Relaxed crystal structures

Ca2GeTeO7 (Imma), relaxed in HSE06:
{"group": "Imma", "cell": {"a": 6.992, "b": 9.97, "c": 7.392}, "sites": [["Ca", "4a", 0, 0, 0], ["Ca", "4d", 0.25, 0.25, 0.75], ["Ge", "4c", 0.25, 0.25, 0.25], ["Te", "4b", 0, 0, 0.5], ["O", "4e", 0, 0.25, 0.1611], ["O", "8h", 0, 0.4071, 0.7254], ["O", "16j", 0.2052, 0.3817, 0.4329]]}

Ca2SiTeO7 (Imma), relaxed in HSE06:
{"group": "Imma", "cell": {"a": 6.839, "b": 9.783, "c": 7.296}, "sites": [["Ca", "4a", 0, 0, 0], ["Ca", "4d", 0.25, 0.25, 0.75], ["Si", "4c", 0.25, 0.25, 0.25], ["Te", "4b", 0, 0, 0.5], ["O", "4e", 0, 0.25, 0.1785], ["O", "8h", 0, 0.4051, 0.7254], ["O", "16j", 0.2087, 0.379, 0.4268]]}

Ca2SnTeO7 (Imma), relaxed in HSE06:
{"group": "Imma", "cell": {"a": 7.231, "b": 10.299, "c": 7.554}, "sites": [["Ca", "4a", 0, 0, 0], ["Ca", "4d", 0.25, 0.25, 0.75], ["Sn", "4c", 0.25, 0.25, 0.25], ["Te", "4b", 0, 0, 0.5], ["O", "4e", 0, 0.25, 0.1347], ["O", "8h", 0, 0.4119, 0.7259], ["O", "16j", 0.1984, 0.3851, 0.4417]]}

Ca3YGe2SbTeO14 (Pmna), relaxed in HSE06:
{"group": "Pmna", "cell": {"a": 7.025, "b": 9.983, "c": 7.377}, "sites": [["Y", "2a", 0, 0, 0], ["Sb", "2b", 0.5, 0, 0], ["Te", "2c", 0.5, 0.5, 0], ["Ca", "2d", 0, 0.5, 0], ["Ge", "4g", 0.25, 0.2482, 0.25], ["Ca", "4g", 0.25, 0.7485, 0.25], ["O", "4h", 0, 0.2439, 0.1633], ["O", "4h", 0, 0.0962, 0.735], ["O", "4h", 0, 0.4078, 0.7256], ["O", "8i", 0.2138, 0.1186, 0.4343], ["O", "8i", 0.205, 0.3818, 0.4322]]}

Ca3LaHfTa3O14 (R-3m), relaxed in HSE06:
{"group": "R-3m", "cell": {"a": 7.432, "c": 18.289}, "sites": [["La", "3a", 0, 0, 0], ["Ca", "9d", 0.5, 0, 0.5], ["Hf", "3b", 0, 0, 0.5], ["Ta", "9e", 0.5, 0, 0], ["O", "6c", 0, 0, 0.1241], ["O", "18h", 0.1983, 0.8017, 0.2288], ["O", "18h", 0.7963, 0.2037, 0.0198]]}

Ca3MgGe2Te2O14 (C2/m), relaxed in HSE06:
{"group": "I2/m", "cell": {"a": 6.93, "b": 9.829, "c": 7.404, "beta": 91.13}, "sites": [["Ge", "2a", 0, 0, 0], ["Ge", "2d", 0.5, 0, 0], ["Mg", "2c", 0, 0, 0.5], ["Ca", "2b", 0.5, 0, 0.5], ["Ca", "4e", 0.25, 0.25, 0.25], ["Te", "4f", 0.25, 0.25, 0.75], ["O", "4i", 0.2515, 0, 0.0886], ["O", "8j", 0.769, 0.1491, 0.4744], ["O", "8j", 0.956, 0.1351, 0.1759], ["O", "8j", 0.5438, 0.1306, 0.1852]]}

Ca3YAlGeTe2O14 (C2/m), relaxed in HSE06:
{"group": "I2/m", "cell": {"a": 6.986, "b": 9.984, "c": 7.339, "beta": 90.76}, "sites": [["Al", "2a", 0, 0, 0], ["Ge", "2d", 0.5, 0, 0], ["Y", "2c", 0, 0, 0.5], ["Ca", "2b", 0.5, 0, 0.5], ["Ca", "4e", 0.25, 0.25, 0.25], ["Te", "4f", 0.25, 0.25, 0.75], ["O", "4i", 0.2547, 0, 0.0885], ["O", "8j", 0.7561, 0.1522, 0.4792], ["O", "8j", 0.9535, 0.131, 0.1886], ["O", "8j", 0.5463, 0.1323, 0.1853]]}
